Relaxed structures from a DFT study of interstitial Fe in HfO2 (P21/c)

They can include metastable forms, forms that only their symmetry keeps from distorting, and reference structures, such as a clean host or a free molecule. Many lattices were held, and may come from another functional. Learned potentials proposed many of the starting structures, and made any amorphous part.

A supercell with the defect (1 Fe, 48 Hf and 96 O atoms, charge +3, net moment 3 μB), relaxed in HSE06:
145
Lattice="-4.2489 10.3633 -5.2169 4.2489 10.3633 5.2169 11.0918 -5.1816 -5.2374" pbc="T T T"
Hf 7.725 5.391 -8.931
O 6.169 6.523 -7.959
O 6.652 3.84 -7.727
O 6.668 9.03 -7.743
O 8.476 0.858 -7.055
O 8.496 11.206 -7.053
O 8.453 6.031 -7.025
O 3.372 6.066 -7.038
Hf 5.097 4.972 -6.754
Hf 5.094 10.149 -6.776
Hf 7.285 2.36 -6.311
Hf 2.225 7.579 -6.304
Hf 7.298 7.559 -6.323
O 9.039 -1.715 -6.053
O 9.009 3.417 -6.04
O 3.897 3.477 -6.031
O -1.203 8.625 -6.035
O 9.047 8.611 -6.035
O 3.916 8.66 -6.019
O 10.863 -3.925 -5.352
O 10.854 1.24 -5.362
O 5.77 11.65 -5.379
O 5.716 1.26 -5.325
O 5.725 6.449 -5.343
O 10.737 6.377 -5.277
O 0.643 6.455 -5.332
O 0.696 11.607 -5.302
O 10.853 11.593 -5.344
O 6.207 3.925 -5.116
O 1.087 9.09 -5.115
O 6.217 9.133 -5.125
O 8.031 1.714 -4.415
O 2.933 6.92 -4.412
O 7.997 6.932 -4.403
O -2.167 12.068 -4.415
O 8.023 12.115 -4.432
Hf 4.933 13.201 -4.302
Hf 9.785 -2.361 -4.157
Hf 9.755 2.788 -4.156
O 2.938 12.176 -4.249
Hf 4.642 2.806 -4.143
Hf -0.496 7.965 -4.144
Hf 4.655 7.99 -4.146
Hf 9.689 7.988 -4.087
Hf -0.474 13.151 -4.136
Hf 9.772 13.168 -4.145
Hf 6.869 0.217 -3.683
Hf 11.996 0.201 -3.739
Hf 1.765 5.401 -3.69
Hf 6.861 5.391 -3.71
Hf 11.974 5.357 -3.676
Hf 1.68 10.466 -3.701
Hf 6.887 10.581 -3.707
Hf 11.977 10.577 -3.692
Hf 6.935 15.807 -3.711
O 8.594 -0.858 -3.413
O 3.476 4.319 -3.415
O 8.595 4.321 -3.438
O -1.643 9.478 -3.409
O 3.457 9.524 -3.408
O 8.574 9.521 -3.415
O 3.457 14.558 -3.403
O 8.617 14.695 -3.443
O 10.446 1.327 -2.755
O 5.271 11.742 -2.751
O 5.306 1.347 -2.708
O 0.192 6.518 -2.731
O 5.305 6.52 -2.722
O 10.414 6.523 -2.712
O 0.166 11.667 -2.667
O 10.402 11.697 -2.725
O 5.299 16.872 -2.724
Fe 2.987 12.956 -2.617
O 5.812 14.241 -2.564
O 5.786 -1.337 -2.5
O 0.672 3.834 -2.523
O 5.79 3.846 -2.494
O 10.905 3.84 -2.539
O 0.679 9.036 -2.506
O 5.779 9.035 -2.508
O 10.873 9.037 -2.495
O 0.708 14.165 -2.481
O 2.502 0.863 -1.815
O 7.612 0.889 -1.751
O 7.616 6.045 -1.822
O 12.724 6.043 -1.815
O 2.495 6.05 -1.806
O 7.58 11.231 -1.812
O 2.521 11.353 -1.83
O 2.521 16.384 -1.823
Hf 9.346 5.006 -1.576
Hf 4.213 -0.22 -1.541
Hf -0.891 4.964 -1.547
Hf 4.206 4.973 -1.531
Hf -0.957 10.1 -1.52
Hf 4.27 10.107 -1.518
Hf 9.324 10.162 -1.512
Hf -0.909 15.327 -1.524
Hf 4.298 15.441 -1.53
Hf 11.63 2.375 -1.164
Hf 1.337 2.375 -1.087
Hf 6.432 2.419 -1.108
Hf 6.451 7.541 -1.095
Hf 1.318 7.553 -1.077
Hf 11.564 7.575 -1.095
Hf 6.453 12.756 -1.095
Hf 1.324 17.918 -1.084
O 3.041 13.734 -0.984
Hf 1.046 12.707 -0.929
O 3.069 3.44 -0.804
O 13.321 3.431 -0.848
O 8.196 3.468 -0.792
O 8.155 8.637 -0.812
O 3.021 8.696 -0.802
O 4.867 6.446 -0.11
O 9.993 6.453 -0.113
O 4.857 11.617 -0.136
O 10.583 3.986 0.026
O 0.263 3.921 0.095
O 5.369 3.928 0.122
O 0.234 9.092 0.099
O 5.361 9.099 0.096
O 10.465 9.122 0.111
O 0.208 14.258 0.149
O 5.282 14.301 0.071
O 0.252 19.459 0.112
O 2.072 6.908 0.798
O 7.205 6.85 0.789
O 12.31 6.945 0.789
O 2.032 12.076 0.777
O 7.158 12.105 0.791
O 2.062 17.248 0.788
Hf 3.776 8.004 1.081
Hf 8.909 7.992 1.063
Hf 3.796 13.126 1.094
Hf 5.957 5.439 1.504
Hf 6.021 10.572 1.517
O 2.615 14.655 1.737
O 2.648 4.314 1.798
O 2.612 9.5 1.809
O 7.732 9.495 1.791
O 4.448 6.509 2.494
O 4.438 11.699 2.48
O 4.923 9.025 2.709
Hf 3.366 10.153 3.696
